Relaxed structures: P63/mmc Pm(0001) on Pnnm CaBr2(110)

11 cells of Pm(0001) on 3 of CaBr2(110), with [5-4-10] along [1-10]; the film is strained by +1.2% and −4.0% in the plane and +2.2% along its normal. The learned potential PET-MAD placed the film on the substrate, for up to three pairs of terminations. DFT then relaxed up to 6 Å on each side of the interface, with the rest of the substrate held and the rest of the film rigid, and the same atoms of each slab alone.

The interface (Br48Ca24Pm44), relaxed in r2SCAN+rVV10:
116
Lattice="0 9.5426 0 -12.9992 0 0 0 0 43.2" pbc="T T F"
Br -8.667 9.337 7.242
Br -4.334 9.337 7.242
Br -0.001 9.337 7.242
Br -10.832 5.943 8.473
Br -6.499 5.943 8.473
Br -2.166 5.943 8.473
Ca -10.834 8.947 8.984
Ca -6.501 8.947 8.984
Ca -2.168 8.947 8.984
Ca -12.998 4.182 9.213
Ca -8.665 4.182 9.213
Ca -4.332 4.182 9.213
Br -10.829 2.339 9.537
Br -6.496 2.339 9.537
Br -2.163 2.339 9.537
Br -8.667 8.627 10.975
Br -4.334 8.627 10.975
Br -0.001 8.627 10.975
Br -8.667 4.705 11.971
Br -4.333 4.705 11.971
Br 0 4.705 11.971
Br -10.833 1.468 13.588
Br -6.5 1.468 13.588
Br -2.167 1.468 13.588
Ca -10.833 4.346 13.832
Ca -6.5 4.346 13.832
Ca -2.167 4.346 13.832
Ca -8.666 9.117 13.832
Ca -4.333 9.117 13.832
Ca 0 9.117 13.832
Br -10.833 7.224 14.076
Br -6.5 7.224 14.076
Br -2.167 7.224 14.076
Br -8.666 4.186 15.735
Br -4.333 4.186 15.735
Br 0 4.186 15.735
Br -8.666 9.49 16.696
Br -4.333 9.49 16.696
Br 0 9.49 16.696
Br -10.833 6.452 18.354
Br -6.5 6.452 18.354
Br -2.167 6.452 18.354
Ca -8.666 4.559 18.599
Ca -4.333 4.559 18.599
Ca 0 4.559 18.599
Ca -10.833 9.33 18.599
Ca -6.5 9.33 18.599
Ca -2.167 9.33 18.599
Br -10.833 2.665 18.843
Br -6.5 2.665 18.843
Br -2.167 2.665 18.843
Br -12.977 9.141 20.503
Br -4.343 9.057 20.507
Br -8.657 9.249 20.583
Br -0.095 5.458 21.235
Br -8.416 4.805 21.439
Br -4.595 4.992 21.441
Br -1.976 1.623 22.741
Ca -10.878 4.66 22.735
Ca -2.207 4.486 22.777
Br -10.941 1.832 23.218
Br -6.45 1.777 23.356
Ca -4.239 9.433 23.373
Br -10.816 7.498 23.481
Br -6.578 7.559 23.581
Ca -8.74 0.032 23.799
Ca -6.481 4.657 23.754
Br -2.322 7.32 23.9
Ca -0.04 9.327 23.974
Br -0.083 4.291 24.75
Br -3.884 3.727 24.872
Br -9.239 4.704 25.003
Pm -11.166 2.59 26.485
Pm -5.608 1.631 26.606
Pm -10.29 7.165 26.655
Pm -6.646 7.648 26.666
Pm -1.941 2.287 26.789
Pm -2.963 8.447 26.941
Pm -0.441 5.811 27.291
Pm -4.466 5.14 27.381
Pm -7.797 4.184 27.521
Pm -8.763 0.605 27.574
Pm -12.666 9.278 27.618
Pm -4.017 2.784 29.842
Pm -0.428 3.525 29.839
Pm -10.115 4.459 29.817
Pm -5.189 8.84 29.85
Pm -2.687 6.292 30.009
Pm -8.683 7.812 29.951
Pm -1.745 0.225 30.112
Pm -11.029 1.078 30.141
Pm -7.399 1.912 30.173
Pm -6.323 5.495 30.241
Pm -12.15 7.095 30.158
Pm -9.012 0.554 32.993
Pm -5.467 1.422 32.993
Pm -1.922 2.289 32.993
Pm -11.376 3.157 32.993
Pm -7.83 4.024 32.993
Pm -4.285 4.892 32.993
Pm -0.74 5.759 32.993
Pm -10.194 6.627 32.993
Pm -6.649 7.494 32.993
Pm -3.103 8.362 32.993
Pm -12.558 9.229 32.993
Pm -7.119 0.006 35.835
Pm -3.574 0.873 35.835
Pm -0.028 1.741 35.835
Pm -9.482 2.608 35.835
Pm -5.937 3.476 35.835
Pm -2.392 4.343 35.835
Pm -11.846 5.211 35.835
Pm -8.3 6.079 35.835
Pm -4.755 6.946 35.835
Pm -1.21 7.814 35.835
Pm -10.664 8.681 35.835

The strained slab of P63/mmc Pm(0001) alone (Pm44), relaxed in r2SCAN+rVV10:
44
Lattice="0 9.5426 0 -12.9992 0 0 0 0 22.4" pbc="T T F"
Pm -6.59 7.561 7.122
Pm -8.945 0.612 7.239
Pm -1.862 2.378 7.225
Pm -11.329 3.19 7.206
Pm -7.756 4.089 7.204
Pm -4.224 4.944 7.218
Pm -0.654 5.821 7.199
Pm -10.135 6.681 7.213
Pm -3.052 8.404 7.182
Pm -12.476 9.291 7.156
Pm -5.391 1.475 7.251
Pm -1.504 0.228 9.989
Pm -10.961 1.088 10.032
Pm -7.408 1.982 10.027
Pm -3.875 2.834 10.031
Pm -0.313 3.701 10.024
Pm -9.786 4.56 10.01
Pm -6.217 5.471 10.011
Pm -2.671 6.3 10.015
Pm -12.13 7.2 10.015
Pm -8.59 8.026 9.998
Pm -5.048 8.908 10.004
Pm -8.885 0.617 13.03
Pm -5.34 1.485 13.03
Pm -1.794 2.352 13.03
Pm -11.248 3.22 13.03
Pm -7.703 4.087 13.03
Pm -4.158 4.955 13.03
Pm -0.613 5.822 13.03
Pm -10.066 6.69 13.03
Pm -6.521 7.557 13.03
Pm -2.976 8.425 13.03
Pm -12.43 9.292 13.03
Pm -6.991 0.069 15.872
Pm -3.446 0.936 15.872
Pm -12.9 1.804 15.872
Pm -9.355 2.671 15.872
Pm -5.809 3.539 15.872
Pm -2.264 4.407 15.872
Pm -11.718 5.274 15.872
Pm -8.173 6.141 15.872
Pm -4.628 7.009 15.872
Pm -1.083 7.877 15.872
Pm -10.537 8.744 15.872
